Relaxed structures from a DFT study of CH2OH adsorbed on Ni/Si-terminated NiSi(010) (axes b < a < c)

They can include metastable forms and reference structures, such as a clean host or a free molecule. Learned potentials proposed many of the starting structures, and made any amorphous part.

A slab (CH3Ni40OSi40), relaxed in rev-vdW-DF2 with the first 32 atoms held:
85
Lattice="11.2008 0 0 -5.6004 10.3126 0 0 0 22.5" pbc="T T F"
Ni 1.742 0.04 6
Ni 7.342 0.04 6
Si -0.473 0.931 6
Si 5.128 0.931 6
Ni 1.058 2.618 6
Ni 6.659 2.618 6
Si 3.273 3.509 6
Si 8.873 3.509 6
Ni 1.742 5.196 6
Ni 7.343 5.196 6
Si -0.473 6.087 6
Si 5.128 6.087 6
Ni 1.058 7.774 6
Ni 6.659 7.774 6
Si -2.328 8.666 6
Si 3.273 8.666 6
Si 2.328 1.647 7.682
Si 7.928 1.647 7.682
Ni -1.058 2.538 7.682
Ni 4.542 2.538 7.682
Si 0.473 4.225 7.682
Si 6.073 4.225 7.682
Ni -1.742 5.117 7.682
Ni 3.858 5.117 7.682
Si -3.273 6.803 7.682
Si 2.328 6.803 7.682
Ni -1.058 7.695 7.682
Ni 4.542 7.695 7.682
Si 0.473 9.382 7.682
Si 6.073 9.382 7.682
Ni -1.742 10.273 7.682
Ni 3.858 10.273 7.682
Ni 1.729 0.059 9.346
Si 5.144 0.955 9.327
Ni 1.043 2.624 9.34
Ni 6.658 2.633 9.343
Si -0.444 6.087 9.34
Si -2.353 8.682 9.325
Ni 7.36 0.051 9.361
Si -0.493 0.928 9.372
Si 3.265 3.515 9.353
Si 8.863 3.501 9.35
Ni 1.755 5.206 9.377
Ni 7.335 5.196 9.39
Si 5.132 6.094 9.355
Ni 1.083 7.788 9.386
Ni 6.649 7.788 9.369
Si 3.283 8.682 9.36
Si 7.924 1.63 11.045
Si 2.315 1.66 11.026
Ni -1.091 2.515 11.042
Ni 4.507 2.535 11.03
Si 0.44 4.185 11.02
Ni -1.729 5.094 11.001
Si -3.191 6.816 10.997
Ni -1.055 7.708 10.953
Ni 4.535 7.716 11.046
Si 0.431 9.427 11.002
Si 6.065 9.403 11.042
Ni -1.74 10.308 10.96
Si 6.056 4.178 11.056
Ni 3.894 5.127 11.059
Si 2.372 6.812 11.073
Ni 3.882 10.266 11.123
Ni 1.713 5.213 12.54
Ni 7.368 5.24 12.518
Ni 0.996 7.832 12.494
Ni 6.786 7.853 12.51
Ni 1.776 0.077 12.568
Ni 7.283 0.072 12.58
Ni 1.052 2.649 12.59
Ni 6.644 2.618 12.592
Si -0.401 6.068 12.615
Si 5.298 6.169 12.59
Si -0.372 0.917 12.714
Si 5.141 0.889 12.695
Si 3.165 3.49 12.661
Si 8.774 3.471 12.68
Si 3.149 8.648 12.735
Si -2.289 8.694 12.661
H 3.387 5.978 14.025
O 4.251 6.468 14.191
C 3.949 7.926 14.356
H 4.922 8.384 14.587
H 3.288 7.996 15.231

A slab (CH3Ni40OSi40), relaxed in rev-vdW-DF2 with the first 32 atoms held:
85
Lattice="11.2008 0 0 -5.6004 10.3126 0 0 0 22.5" pbc="T T F"
Ni 1.742 0.04 6
Ni 7.342 0.04 6
Si -0.473 0.931 6
Si 5.128 0.931 6
Ni 1.058 2.618 6
Ni 6.659 2.618 6
Si 3.273 3.509 6
Si 8.873 3.509 6
Ni 1.742 5.196 6
Ni 7.343 5.196 6
Si -0.473 6.087 6
Si 5.128 6.087 6
Ni 1.058 7.774 6
Ni 6.659 7.774 6
Si -2.328 8.666 6
Si 3.273 8.666 6
Si 2.328 1.647 7.682
Si 7.928 1.647 7.682
Ni -1.058 2.538 7.682
Ni 4.542 2.538 7.682
Si 0.473 4.225 7.682
Si 6.073 4.225 7.682
Ni -1.742 5.117 7.682
Ni 3.858 5.117 7.682
Si -3.273 6.803 7.682
Si 2.328 6.803 7.682
Ni -1.058 7.695 7.682
Ni 4.542 7.695 7.682
Si 0.473 9.382 7.682
Si 6.073 9.382 7.682
Ni -1.742 10.273 7.682
Ni 3.858 10.273 7.682
Si 5.14 0.945 9.332
Ni 1.039 2.626 9.338
Ni 6.661 2.629 9.337
Si 3.249 3.509 9.331
Si 8.865 3.522 9.346
Si 5.148 6.103 9.338
Si -2.354 8.666 9.343
Ni 1.732 0.045 9.363
Ni 7.355 0.044 9.366
Si -0.477 0.91 9.372
Ni 1.744 5.212 9.359
Ni 7.348 5.215 9.371
Si -0.465 6.101 9.356
Ni 1.069 7.79 9.394
Ni 6.657 7.789 9.354
Si 3.285 8.68 9.361
Si 7.956 1.634 11.027
Si 2.32 1.675 11.017
Ni -1.066 2.54 11.004
Ni 4.511 2.535 11.007
Si 0.456 4.219 11.022
Si 6.079 4.169 11.015
Ni -1.733 5.133 11.031
Ni 3.876 5.106 10.978
Ni -1.1 7.712 11.022
Ni 4.54 7.686 11.035
Si 0.416 9.411 11.011
Ni -1.752 10.3 10.982
Si -3.296 6.836 11.1
Si 2.382 6.814 11.058
Si 6.087 9.348 11.075
Ni 3.901 10.253 11.118
Ni 7.297 0.078 12.543
Ni 1.746 5.231 12.55
Si 5.284 6.004 12.542
Ni 1.047 7.84 12.499
Ni 1.756 0.125 12.566
Ni 6.663 2.612 12.569
Ni 1.077 2.687 12.586
Ni 7.372 5.166 12.551
Si -0.374 6.09 12.626
Si 5.158 0.906 12.676
Si -0.398 0.991 12.686
Si 8.819 3.432 12.685
Si 3.217 3.503 12.669
Ni 6.664 7.828 12.728
Si -2.386 8.703 12.67
Si 3.2 8.662 12.747
C 4.079 8.325 14.445
H 5.715 9.454 14.409
O 5.526 8.488 14.454
H 3.89 7.278 14.735
H 3.644 8.972 15.224

A slab (CH3Ni40OSi40), relaxed in rev-vdW-DF2 with the first 32 atoms held:
85
Lattice="11.2008 0 0 -5.6004 10.3126 0 0 0 22.5" pbc="T T F"
Ni 1.742 0.04 6
Ni 7.342 0.04 6
Si -0.473 0.931 6
Si 5.128 0.931 6
Ni 1.058 2.618 6
Ni 6.659 2.618 6
Si 3.273 3.509 6
Si 8.873 3.509 6
Ni 1.742 5.196 6
Ni 7.343 5.196 6
Si -0.473 6.087 6
Si 5.128 6.087 6
Ni 1.058 7.774 6
Ni 6.659 7.774 6
Si -2.328 8.666 6
Si 3.273 8.666 6
Si 2.328 1.647 7.682
Si 7.928 1.647 7.682
Ni -1.058 2.538 7.682
Ni 4.542 2.538 7.682
Si 0.473 4.225 7.682
Si 6.073 4.225 7.682
Ni -1.742 5.117 7.682
Ni 3.858 5.117 7.682
Si -3.273 6.803 7.682
Si 2.328 6.803 7.682
Ni -1.058 7.695 7.682
Ni 4.542 7.695 7.682
Si 0.473 9.382 7.682
Si 6.073 9.382 7.682
Ni -1.742 10.273 7.682
Ni 3.858 10.273 7.682
Ni 1.727 0.061 9.345
Si 5.146 0.951 9.322
Ni 1.042 2.625 9.343
Ni 6.662 2.63 9.34
Si -0.445 6.084 9.342
Si -2.358 8.681 9.322
Ni 7.363 0.051 9.362
Si -0.497 0.93 9.376
Si 3.263 3.519 9.351
Si 8.866 3.501 9.351
Ni 1.753 5.206 9.375
Ni 7.338 5.195 9.383
Si 5.127 6.096 9.36
Ni 1.082 7.788 9.387
Ni 6.645 7.789 9.374
Si 3.287 8.681 9.364
Ni -1.06 7.708 10.946
Si 7.925 1.633 11.05
Si 2.318 1.66 11.026
Ni -1.089 2.521 11.049
Ni 4.512 2.531 11.01
Si 0.448 4.19 11.031
Si 6.06 4.175 11.042
Ni -1.729 5.092 11.009
Si -3.191 6.808 10.993
Si 0.425 9.432 10.996
Si 6.063 9.411 11.044
Ni -1.742 10.305 10.957
Ni 3.893 5.125 11.069
Si 2.368 6.809 11.07
Ni 4.53 7.72 11.063
Ni 3.882 10.268 11.134
Ni 1.714 5.217 12.544
Ni 7.352 5.239 12.526
Ni 0.988 7.839 12.48
Ni 6.788 7.851 12.493
Ni 1.78 0.077 12.573
Ni 7.279 0.071 12.577
Ni 6.636 2.621 12.593
Ni 1.067 2.653 12.598
Si -0.406 6.077 12.62
Si 5.286 6.169 12.583
Si -0.366 0.929 12.716
Si 5.137 0.889 12.693
Si 3.187 3.486 12.655
Si 8.767 3.472 12.687
Si 3.14 8.637 12.739
Si -2.288 8.69 12.661
O 4.337 6.581 14.266
C 3.941 8.023 14.401
H 4.842 8.604 14.654
H 4.857 6.298 15.048
H 3.214 8.052 15.226

A slab (CH3Ni40OSi40), relaxed in rev-vdW-DF2 with the first 32 atoms held:
85
Lattice="11.2008 0 0 -5.6004 10.3126 0 0 0 22.5" pbc="T T F"
Ni 1.742 0.04 6
Ni 7.342 0.04 6
Si -0.473 0.931 6
Si 5.128 0.931 6
Ni 1.058 2.618 6
Ni 6.659 2.618 6
Si 3.273 3.509 6
Si 8.873 3.509 6
Ni 1.742 5.196 6
Ni 7.343 5.196 6
Si -0.473 6.087 6
Si 5.128 6.087 6
Ni 1.058 7.774 6
Ni 6.659 7.774 6
Si -2.328 8.666 6
Si 3.273 8.666 6
Si 2.328 1.647 7.682
Si 7.928 1.647 7.682
Ni -1.058 2.538 7.682
Ni 4.542 2.538 7.682
Si 0.473 4.225 7.682
Si 6.073 4.225 7.682
Ni -1.742 5.117 7.682
Ni 3.858 5.117 7.682
Si -3.273 6.803 7.682
Si 2.328 6.803 7.682
Ni -1.058 7.695 7.682
Ni 4.542 7.695 7.682
Si 0.473 9.382 7.682
Si 6.073 9.382 7.682
Ni -1.742 10.273 7.682
Ni 3.858 10.273 7.682
Ni 7.333 0.06 9.341
Si -0.457 0.947 9.328
Ni 1.058 2.632 9.346
Ni 6.646 2.626 9.344
Si 8.862 3.519 9.349
Si 5.156 6.088 9.34
Si 3.254 8.684 9.329
Ni 1.759 0.051 9.363
Si 5.112 0.935 9.366
Si 3.264 3.503 9.351
Ni 1.735 5.195 9.385
Ni 7.353 5.203 9.365
Si -0.473 6.092 9.361
Ni 1.048 7.789 9.37
Ni 6.684 7.788 9.392
Si -2.315 8.68 9.365
Si 2.319 1.643 11.046
Si 7.915 1.649 11.034
Ni -1.088 2.534 11.002
Ni 4.509 2.523 11.049
Si 6.047 4.189 11.025
Ni 3.876 5.095 11.005
Si 2.411 6.808 10.984
Ni 4.553 7.707 10.966
Si 0.46 9.408 11.036
Si 6.028 9.432 11.011
Ni 3.858 10.301 10.976
Si 0.436 4.207 11.052
Ni -1.71 5.119 11.069
Si -3.235 6.779 11.06
Ni -1.07 7.709 11.058
Ni -1.721 10.286 11.106
Ni 7.309 5.202 12.546
Ni 1.739 5.26 12.507
Ni 1.172 7.839 12.477
Ni 6.614 7.825 12.498
Ni 1.676 0.094 12.588
Ni 7.364 0.062 12.586
Ni 1.032 2.643 12.583
Ni 6.665 2.649 12.595
Si 8.788 3.478 12.65
Si 5.198 6.068 12.628
Si -2.486 8.67 12.636
Si -0.468 0.915 12.692
Si 5.229 0.926 12.72
Si 3.158 3.498 12.669
Si -0.372 6.168 12.709
Si 3.285 8.672 12.66
H -0.685 8.627 14.206
O -1.566 8.163 14.267
C -1.277 6.681 14.365
H -2.266 6.231 14.521
H -0.661 6.557 15.265

A slab (CH3Ni40OSi40), relaxed in rev-vdW-DF2 with the first 32 atoms held:
85
Lattice="11.2008 0 0 -5.6004 10.3126 0 0 0 22.5" pbc="T T F"
Ni 1.742 0.04 6
Ni 7.342 0.04 6
Si -0.473 0.931 6
Si 5.128 0.931 6
Ni 1.058 2.618 6
Ni 6.659 2.618 6
Si 3.273 3.509 6
Si 8.873 3.509 6
Ni 1.742 5.196 6
Ni 7.343 5.196 6
Si -0.473 6.087 6
Si 5.128 6.087 6
Ni 1.058 7.774 6
Ni 6.659 7.774 6
Si -2.328 8.666 6
Si 3.273 8.666 6
Si 2.328 1.647 7.682
Si 7.928 1.647 7.682
Ni -1.058 2.538 7.682
Ni 4.542 2.538 7.682
Si 0.473 4.225 7.682
Si 6.073 4.225 7.682
Ni -1.742 5.117 7.682
Ni 3.858 5.117 7.682
Si -3.273 6.803 7.682
Si 2.328 6.803 7.682
Ni -1.058 7.695 7.682
Ni 4.542 7.695 7.682
Si 0.473 9.382 7.682
Si 6.073 9.382 7.682
Ni -1.742 10.273 7.682
Ni 3.858 10.273 7.682
Si 5.143 0.946 9.331
Ni 1.04 2.626 9.341
Ni 6.662 2.631 9.339
Si 3.251 3.51 9.33
Si 8.864 3.523 9.344
Si 5.145 6.103 9.341
Si -2.354 8.666 9.342
Ni 1.732 0.046 9.362
Ni 7.357 0.044 9.367
Si -0.479 0.91 9.376
Ni 1.744 5.211 9.358
Ni 7.348 5.215 9.366
Si -0.462 6.1 9.355
Ni 1.071 7.789 9.396
Ni 6.655 7.789 9.354
Si 3.288 8.68 9.364
Si 7.954 1.637 11.03
Si 2.328 1.676 11.015
Ni -1.067 2.545 11.003
Ni 4.514 2.538 11.004
Si 0.456 4.221 11.024
Si 6.081 4.177 11.018
Ni -1.734 5.133 11.027
Ni 3.876 5.104 10.98
Ni -1.099 7.709 11.017
Ni 4.54 7.687 11.044
Si 0.415 9.41 11.009
Ni -1.749 10.298 10.978
Si -3.294 6.83 11.092
Si 2.383 6.809 11.06
Si 6.089 9.349 11.073
Ni 3.899 10.256 11.126
Ni 7.291 0.079 12.542
Ni 1.045 7.838 12.498
Ni 1.771 0.127 12.559
Ni 6.66 2.616 12.57
Ni 1.078 2.684 12.585
Ni 1.743 5.229 12.555
Ni 7.371 5.174 12.56
Si 5.275 6 12.557
Si -0.38 6.089 12.631
Si 5.153 0.909 12.675
Si -0.378 0.978 12.668
Si 8.815 3.44 12.683
Si 3.218 3.501 12.673
Ni 6.663 7.825 12.706
Si -2.385 8.692 12.669
Si 3.194 8.666 12.744
O 5.477 8.543 14.399
C 4.034 8.336 14.451
H 3.805 7.297 14.753
H 3.606 9.024 15.2
H 5.866 8.338 15.27
